Relaxed structures from a DFT study of the etch step (*Si)3SiF + CF2(g) → (*Si)2SiF-CF2-*Si (CF2 inserting into the Si-Si back bond) on Si(111), with one F on each top Si atom

They can include metastable forms and reference structures, such as a clean host or a free molecule. Learned potentials proposed many of the starting structures, and made any amorphous part.

A slab (CF11H9Si54), relaxed in r2SCAN+rVV10 with the first 27 atoms held:
75
Lattice="11.531 0 0 -5.7655 9.9861 0 0 0 25" pbc="T T F"
H 1.922 1.11 6
H 5.765 1.11 6
H 9.609 1.11 6
H 0 4.438 6
H 3.844 4.438 6
H 7.687 4.438 6
H -1.922 7.767 6
H 1.922 7.767 6
H 5.766 7.767 6
Si 1.922 1.11 7.495
Si 5.765 1.11 7.495
Si 9.609 1.11 7.495
Si 0 4.438 7.495
Si 3.844 4.438 7.495
Si 7.687 4.438 7.495
Si -1.922 7.767 7.495
Si 1.922 7.767 7.495
Si 5.766 7.767 7.495
Si 0 0 8.28
Si 3.844 0 8.28
Si 7.687 0 8.28
Si -1.922 3.329 8.28
Si 1.922 3.329 8.28
Si 5.766 3.329 8.28
Si -3.844 6.657 8.28
Si 0 6.657 8.28
Si 3.844 6.657 8.28
Si 7.688 0 10.626
Si -1.922 3.328 10.626
Si 1.922 3.347 10.637
Si 5.768 3.327 10.625
Si 0.017 6.647 10.637
Si 3.828 6.648 10.637
Si -3.842 6.661 10.622
Si -5.763 9.985 10.624
Si -1.924 9.983 10.622
Si 0.004 2.218 11.4
Si 3.842 2.217 11.395
Si 7.689 2.218 11.415
Si -1.919 5.55 11.398
Si 5.767 5.55 11.394
Si -3.844 8.876 11.417
Si -0.001 8.873 11.397
Si 3.846 8.873 11.4
Si 1.924 5.547 11.509
Si 0 2.217 13.749
Si 3.846 2.208 13.741
Si -1.924 5.551 13.745
Si 5.776 5.551 13.74
Si -0.004 8.876 13.744
Si 3.846 8.877 13.749
Si 7.689 2.218 13.772
Si -3.845 8.877 13.776
Si 1.926 5.545 13.921
Si 1.922 1.116 14.516
Si 5.764 1.103 14.514
Si 9.616 1.105 14.518
Si 3.895 4.409 14.532
Si 7.691 4.442 14.514
Si -1.917 7.764 14.516
Si 1.92 7.813 14.55
Si 5.76 7.762 14.516
Si -0.041 4.416 14.55
F 1.929 1.144 16.12
F 5.745 1.096 16.117
F 9.631 1.097 16.121
F -0.241 4.312 16.139
F 4.104 4.29 16.129
F 7.687 4.462 16.117
F 5.739 7.742 16.12
F -1.897 7.754 16.121
F 1.909 8.038 16.138
C 2.139 5.419 17.283
F 1.861 4.387 18.017
F 2.887 6.179 18.019

A slab (CF11H9Si54), relaxed in r2SCAN+rVV10 with the first 27 atoms held:
75
Lattice="11.531 0 0 -5.7655 9.9861 0 0 0 25" pbc="T T F"
H 1.922 1.11 6
H 5.765 1.11 6
H 9.609 1.11 6
H 0 4.438 6
H 3.844 4.438 6
H 7.687 4.438 6
H -1.922 7.767 6
H 1.922 7.767 6
H 5.766 7.767 6
Si 1.922 1.11 7.495
Si 5.765 1.11 7.495
Si 9.609 1.11 7.495
Si 0 4.438 7.495
Si 3.844 4.438 7.495
Si 7.687 4.438 7.495
Si -1.922 7.767 7.495
Si 1.922 7.767 7.495
Si 5.766 7.767 7.495
Si 0 0 8.28
Si 3.844 0 8.28
Si 7.687 0 8.28
Si -1.922 3.329 8.28
Si 1.922 3.329 8.28
Si 5.766 3.329 8.28
Si -3.844 6.657 8.28
Si 0 6.657 8.28
Si 3.844 6.657 8.28
Si 7.687 0.002 10.626
Si 11.529 0.001 10.623
Si 5.766 3.328 10.623
Si 9.607 3.329 10.626
Si 1.918 3.4 10.641
Si 0.071 6.617 10.646
Si 3.78 6.625 10.641
Si -3.839 6.662 10.618
Si -1.924 9.98 10.618
Si 0.015 2.229 11.38
Si 3.824 2.223 11.358
Si 7.686 2.22 11.417
Si -1.902 5.56 11.371
Si 5.752 5.562 11.358
Si -3.847 8.878 11.414
Si 0 8.855 11.37
Si 3.843 8.859 11.381
Si 1.938 5.539 11.689
Si -0.005 2.219 13.727
Si 3.82 2.192 13.697
Si -1.924 5.563 13.712
Si 5.777 5.582 13.697
Si -0.014 8.871 13.711
Si 3.843 8.883 13.728
Si 7.677 2.225 13.778
Si -3.848 8.88 13.78
Si 1.906 1.121 14.512
Si 5.747 1.1 14.498
Si 9.611 1.109 14.509
Si 7.686 4.459 14.498
Si 1.914 5.554 14.538
Si -1.917 7.765 14.509
Si 5.749 7.775 14.512
Si 4.024 4.334 14.603
Si -0.127 4.373 14.636
Si 1.916 7.912 14.635
F 5.696 1.077 16.1
F 9.648 1.088 16.112
F 1.927 1.184 16.117
F 4.498 4.059 16.127
F 7.68 4.515 16.1
F -1.87 7.738 16.114
F 5.706 7.725 16.117
F -0.531 4.187 16.187
F 1.874 8.355 16.186
C 2.229 5.377 16.514
F 1.983 4.311 17.194
F 3.039 6.124 17.183

A slab (CF11H9Si54), relaxed in r2SCAN+rVV10 with the first 27 atoms held:
75
Lattice="11.531 0 0 -5.7655 9.9861 0 0 0 25" pbc="T T F"
H 1.922 1.11 6
H 5.765 1.11 6
H 9.609 1.11 6
H 0 4.438 6
H 3.844 4.438 6
H 7.687 4.438 6
H -1.922 7.767 6
H 1.922 7.767 6
H 5.766 7.767 6
Si 1.922 1.11 7.495
Si 5.765 1.11 7.495
Si 9.609 1.11 7.495
Si 0 4.438 7.495
Si 3.844 4.438 7.495
Si 7.687 4.438 7.495
Si -1.922 7.767 7.495
Si 1.922 7.767 7.495
Si 5.766 7.767 7.495
Si 0 0 8.28
Si 3.844 0 8.28
Si 7.687 0 8.28
Si -1.922 3.329 8.28
Si 1.922 3.329 8.28
Si 5.766 3.329 8.28
Si -3.844 6.657 8.28
Si 0 6.657 8.28
Si 3.844 6.657 8.28
Si -0.003 0.004 10.628
Si 3.848 0.008 10.631
Si 7.687 -0.001 10.629
Si -1.919 3.323 10.628
Si 1.923 3.329 10.639
Si 5.76 3.321 10.63
Si -3.84 6.66 10.607
Si 0.011 6.656 10.632
Si 3.834 6.655 10.63
Si 0.003 2.22 11.433
Si 7.687 2.218 11.415
Si -1.923 5.55 11.382
Si 5.773 5.551 11.37
Si -3.842 8.874 11.385
Si 0.001 8.876 11.417
Si 3.844 8.875 11.414
Si 3.84 2.222 11.452
Si 1.923 5.541 11.457
Si -1.93 5.554 13.72
Si 5.783 5.557 13.703
Si -3.842 8.869 13.725
Si 0.001 2.219 13.798
Si 3.832 2.222 13.828
Si 7.686 2.22 13.771
Si 1.919 5.532 13.836
Si 0 8.875 13.774
Si 3.843 8.873 13.77
Si 1.909 1.074 14.542
Si 5.769 1.107 14.54
Si 9.605 1.105 14.533
Si -0.044 4.443 14.541
Si 7.688 4.449 14.498
Si 3.896 4.464 14.529
Si -1.929 7.762 14.504
Si 1.923 7.768 14.542
Si 5.776 7.761 14.499
F 1.864 0.864 16.132
F 5.789 1.099 16.145
F 9.598 1.1 16.137
F -0.27 4.506 16.129
F 7.68 4.477 16.101
F 4.159 4.602 16.12
F -1.948 7.746 16.107
F 5.794 7.738 16.102
F 1.927 7.795 16.147
C 2.179 3.523 17.088
F 1.888 4.565 17.804
F 2.858 2.741 17.867

A slab (CF11H9Si54), relaxed in r2SCAN+rVV10 with the first 27 atoms held:
75
Lattice="11.531 0 0 -5.7655 9.9861 0 0 0 25" pbc="T T F"
H 1.922 1.11 6
H 5.765 1.11 6
H 9.609 1.11 6
H 0 4.438 6
H 3.844 4.438 6
H 7.687 4.438 6
H -1.922 7.767 6
H 1.922 7.767 6
H 5.766 7.767 6
Si 1.922 1.11 7.495
Si 5.765 1.11 7.495
Si 9.609 1.11 7.495
Si 0 4.438 7.495
Si 3.844 4.438 7.495
Si 7.687 4.438 7.495
Si -1.922 7.767 7.495
Si 1.922 7.767 7.495
Si 5.766 7.767 7.495
Si 0 0 8.28
Si 3.844 0 8.28
Si 7.687 0 8.28
Si -1.922 3.329 8.28
Si 1.922 3.329 8.28
Si 5.766 3.329 8.28
Si -3.844 6.657 8.28
Si 0 6.657 8.28
Si 3.844 6.657 8.28
Si 7.695 0.003 10.624
Si 11.524 0.003 10.625
Si 3.844 0.054 10.634
Si 1.932 3.326 10.649
Si 5.757 3.328 10.649
Si 9.609 3.317 10.633
Si -3.831 6.648 10.61
Si -0.01 6.647 10.61
Si 3.844 6.671 10.626
Si -3.832 8.876 11.338
Si -0.01 8.875 11.337
Si 0.006 2.217 11.429
Si 7.683 2.216 11.431
Si -1.92 5.533 11.415
Si 1.921 5.557 11.392
Si 5.77 5.559 11.391
Si 3.845 8.881 11.435
Si 3.845 2.26 11.556
Si 1.865 5.583 13.729
Si 5.822 5.586 13.728
Si -3.821 8.825 13.654
Si -0.022 8.821 13.651
Si 0.016 2.187 13.789
Si 7.669 2.185 13.791
Si -1.923 5.495 13.771
Si 3.843 8.859 13.799
Si 3.845 2.034 13.98
Si 9.61 1.099 14.542
Si 0.011 4.406 14.548
Si 7.675 4.405 14.548
Si -1.921 7.729 14.477
Si 1.862 7.79 14.492
Si 5.826 7.793 14.493
Si 1.862 0.957 14.558
Si 5.825 0.951 14.557
Si 3.843 5.14 14.829
C 3.856 3.382 15.419
F 1.706 0.707 16.13
F 5.977 0.697 16.13
F 9.612 1.115 16.143
F 0.005 4.446 16.146
F 7.69 4.449 16.145
F 3.842 6.082 16.127
F -1.919 7.804 16.075
F 1.721 7.835 16.083
F 5.965 7.837 16.085
F 2.764 3.133 16.233
F 4.971 3.147 16.207

A slab (CF11H9Si54), relaxed in r2SCAN+rVV10 with the first 27 atoms held:
75
Lattice="11.531 0 0 -5.7655 9.9861 0 0 0 25" pbc="T T F"
H 1.922 1.11 6
H 5.766 1.11 6
H 9.609 1.11 6
H 0 4.438 6
H 3.844 4.438 6
H 7.687 4.438 6
H -1.922 7.767 6
H 1.922 7.767 6
H 5.766 7.767 6
Si 1.922 1.11 7.495
Si 5.766 1.11 7.495
Si 9.609 1.11 7.495
Si 0 4.438 7.495
Si 3.844 4.438 7.495
Si 7.687 4.438 7.495
Si -1.922 7.767 7.495
Si 1.922 7.767 7.495
Si 5.766 7.767 7.495
Si 0 0 8.28
Si 3.844 0 8.28
Si 7.687 0 8.28
Si -1.922 3.329 8.28
Si 1.922 3.329 8.28
Si 5.766 3.329 8.28
Si -3.844 6.658 8.28
Si 0 6.658 8.28
Si 3.844 6.658 8.28
Si 7.698 0.006 10.633
Si 11.525 0.004 10.625
Si 1.911 3.322 10.626
Si 5.762 3.337 10.649
Si 9.61 3.321 10.624
Si 7.641 6.63 10.634
Si 0.004 6.672 10.61
Si 3.851 6.65 10.649
Si -1.907 9.981 10.61
Si -1.925 5.558 11.337
Si -3.837 8.867 11.337
Si -0.003 2.217 11.434
Si 3.836 2.21 11.392
Si 7.688 2.225 11.43
Si 1.913 5.544 11.392
Si 0.014 8.883 11.415
Si 3.849 8.873 11.43
Si 5.731 5.527 11.556
Si 3.84 2.152 13.729
Si -1.886 5.594 13.652
Si 1.862 5.578 13.729
Si -3.787 8.884 13.653
Si 0.015 2.229 13.798
Si 7.708 2.252 13.79
Si 0.046 8.904 13.771
Si 3.881 8.878 13.79
Si 5.926 5.64 13.98
Si 1.93 1.046 14.492
Si 5.789 1.136 14.547
Si 9.619 1.115 14.542
Si -0.051 4.478 14.491
Si -1.888 7.786 14.477
Si 1.955 7.773 14.547
Si 7.854 4.465 14.557
Si 5.871 7.896 14.558
Si 3.236 4.088 14.83
C 4.761 4.963 15.418
F 1.96 0.902 16.084
F 5.759 1.103 16.145
F 9.606 1.105 16.143
F 2.421 3.617 16.128
F 8.149 4.458 16.129
F -0.159 4.577 16.083
F -1.952 7.749 16.074
F 1.915 7.76 16.145
F 6.011 8.155 16.13
F 5.522 4.125 16.216
F 4.422 6.038 16.224
